Relaxed structures: In0.25Ga0.75As0.3125P0.6875/In0.125Al0.875As0.125P0.875 on GaAs(001)

Each layer is strained to the substrate's lattice, and an alloy is one quasirandom cell.

A superlattice of the two layers (Al21As9Ga17In10P39), relaxed in r2SCAN:
96
Lattice="7.9917 0 0 0 7.9917 0 0 0 32.9979" pbc="T T T"
In 0.079 0.003 0.654
Ga 3.902 0.004 0.676
Ga 0.027 3.994 0.713
Ga 3.961 3.991 0.748
As 5.897 0.002 2.026
P 5.999 3.994 1.962
P 1.991 3.989 2.133
P 2.083 0.006 2.201
Ga 2.014 2.012 3.532
In 5.984 2.06 3.548
In 5.979 5.932 3.547
Ga 2.016 5.979 3.5
P 0.115 5.982 4.916
P 0.097 2.008 4.95
P 3.901 2.021 4.974
P 3.881 5.97 4.955
Ga 0.013 7.974 6.228
Ga 3.983 7.983 6.246
Ga 0.058 4.012 6.265
Ga 3.941 4.003 6.284
P 5.99 4.076 7.512
P 6.002 7.91 7.528
P 2.002 3.991 7.646
As 1.988 0.012 7.675
Ga 5.979 5.98 8.926
In 6.019 2.009 8.992
Ga 1.97 2.069 9.027
Ga 2.005 5.932 8.983
As 0.002 5.898 10.34
P 0.106 2.108 10.434
As 3.982 5.988 10.406
As 3.892 1.997 10.498
In 0.103 0.021 11.837
Ga 0.057 3.982 11.856
Ga 3.963 4.011 11.862
Ga 3.894 7.969 11.872
P 5.998 3.991 13.066
As 5.907 0 13.199
P 2.027 4.011 13.274
P 2.09 7.978 13.411
Ga 2.048 2.04 14.675
In 5.967 2.086 14.692
In 5.973 5.903 14.691
Ga 2.043 5.951 14.697
P 0.109 2.117 16.04
P 0.105 5.869 16.056
P 3.907 2.032 16.166
P 3.912 5.959 16.171
Al 4.005 0.004 17.437
In 7.991 0.002 17.424
Al 0.048 3.989 17.481
Al 3.963 3.992 17.515
P 6.005 3.992 18.79
As 2.097 0.008 18.926
P 5.901 0.002 18.86
P 1.997 3.986 18.867
Al 5.978 2.012 20.164
Al 2.012 2.051 20.245
Al 2.009 5.939 20.21
Al 5.98 5.978 20.155
P 4.015 2.012 21.544
P 7.974 2.002 21.505
P 3.996 5.976 21.506
P 7.99 5.989 21.481
Al 0.008 4.003 22.817
Al 3.992 4.011 22.837
Al 0.013 7.983 22.812
Al 3.985 7.973 22.831
P 5.995 4.086 24.083
P 6.004 7.902 24.1
P 1.988 0.007 24.182
P 2.002 3.988 24.165
Al 2.007 2.009 25.533
In 5.98 2.012 25.52
Al 1.969 5.982 25.493
Al 6.024 5.978 25.48
P 7.983 5.892 26.819
P 0.09 2.095 26.909
As 4.006 6 26.886
P 3.904 1.993 26.976
Al 4.021 0.024 28.306
Al 0.001 4.012 28.281
Al 3.987 3.974 28.285
In 7.963 7.969 28.281
P 2.005 4.011 29.601
P 5.974 3.993 29.619
P 5.896 0.006 29.758
As 2.087 7.983 29.769
Al 5.954 2.042 31.02
Al 2.012 2.096 31.007
Al 2.018 5.9 31.029
Al 5.946 5.953 31.017
P 0.008 2.121 32.263
P 0.002 5.875 32.265
P 3.961 2.036 32.37
P 3.964 5.957 32.386
